Relaxed crystal structures

Ni5Ge (Cmmm), relaxed in r2SCAN:
{"group": "Cmmm", "cell": {"a": 3.554, "b": 10.431, "c": 3.522}, "sites": [["Ge", "2a", 0, 0, 0], ["Ni", "2c", 0.5, 0, 0.5], ["Ni", "4i", 0, 0.3338, 0], ["Ni", "4j", 0, 0.1685, 0.5]]}
